Relaxed surfaces of CeScO3 (Pnma)

Miller indices refer to the conventional cell with roughly a = 5.8 Å, b = 8.0 Å, c = 5.6 Å. A slab's termination, or an adsorbate's site, needn't be the most stable one. Unless it was free, the lattice is the bulk crystal's, which may come from another functional.

A (031) slab (20 Ce, 60 O and 20 Sc atoms, net moment 3.3 μB), relaxed in r2SCAN:
100
Lattice="5.7985 0 0 0.0026 18.6996 0 0 0 27.6854" pbc="T T F"
Sc 2.838 17.719 8.042
Ce 2.468 2.687 8.52
O 0.341 1.945 8.71
O 2.581 11.349 8.716
Ce 0.406 11.95 8.657
O 1.235 17.01 8.824
O 1.742 7.641 8.907
O 4.214 16.668 8.897
O 1.293 4.629 8.968
O 4.417 7.281 9.029
Sc 2.9 6.009 9.12
O 1.621 14.084 9.135
Sc 0.008 15.312 9.199
O 3.146 0.538 9.266
O 3.937 4.183 9.433
O 5.456 10.079 9.42
Ce 3.182 9.276 9.549
O 4.744 13.597 9.464
Ce 5.575 0.052 9.74
Sc 5.762 3.53 10.059
Sc 2.95 12.841 10.115
Ce 0.236 7.067 10.462
Ce 2.639 16.21 10.921
O 1.796 2.587 11.023
O 2.621 6.241 11.117
O 1.123 11.986 11.068
O 0.209 15.663 11.147
O 4.701 2.036 11.282
Sc 5.755 10.245 11.445
O 4.045 11.531 11.416
Sc 2.942 0.896 11.453
O 1.739 9.087 11.468
O 1.213 18.388 11.547
O 5.576 4.862 11.685
O 4.617 8.542 11.719
O 3.121 14.21 11.81
O 4.1 17.883 11.76
Ce 3.233 4.251 11.997
Ce 5.472 13.53 12.112
Sc 2.872 7.734 12.579
Sc 0.02 17.068 12.702
Ce 0.335 1.885 13.147
Ce 2.605 11.206 13.177
O 2.719 1.241 13.473
O 0.212 10.604 13.516
O 1.772 16.257 13.542
O 1.188 6.936 13.576
Sc 0.015 5.244 13.72
O 4.066 6.405 13.731
O 4.625 15.786 13.831
O 1.725 3.959 13.852
O 1.168 13.339 13.948
Sc 2.918 14.498 13.963
O 4.67 3.485 14.144
O 4.09 12.806 14.091
O 3.112 9.14 14.156
O 5.622 18.505 14.206
Ce 5.505 8.538 14.488
Ce 3.237 17.858 14.535
Sc 2.917 2.673 14.981
Sc 5.769 12.011 15.094
Ce 2.571 6.209 15.563
Ce 0.337 15.488 15.686
O 1.198 1.86 15.919
O 0.22 5.532 15.869
O 1.703 11.195 15.96
O 2.681 14.866 16.004
O 4.108 1.353 16.135
Sc 0.044 0.144 16.228
Sc 2.849 9.493 16.221
O 4.623 10.671 16.212
O 1.145 8.209 16.255
O 1.804 17.703 16.398
O 3.106 4.079 16.534
O 4.019 7.761 16.606
O 5.517 13.498 16.563
O 4.697 17.155 16.655
Ce 5.536 3.531 16.759
Ce 3.125 12.65 17.222
Sc 0.048 6.904 17.56
Sc 2.869 16.209 17.623
Ce 2.679 0.994 17.943
Ce 0.276 10.473 18.127
O 1.842 6.15 18.214
O 2.562 9.682 18.247
O 1.042 15.564 18.248
O 0.246 0.51 18.412
Sc 2.905 4.436 18.482
O 4.516 5.664 18.542
Sc 5.799 13.741 18.56
O 1.515 12.465 18.655
O 4.203 15.128 18.726
O 1.312 3.079 18.783
O 4.64 12.113 18.783
O 4.131 2.736 18.858
Ce 3.302 7.802 19.012
O 5.48 8.399 18.957
O 3.244 17.802 18.969
Ce 5.374 17.061 19.164
Sc 5.735 2.027 19.639
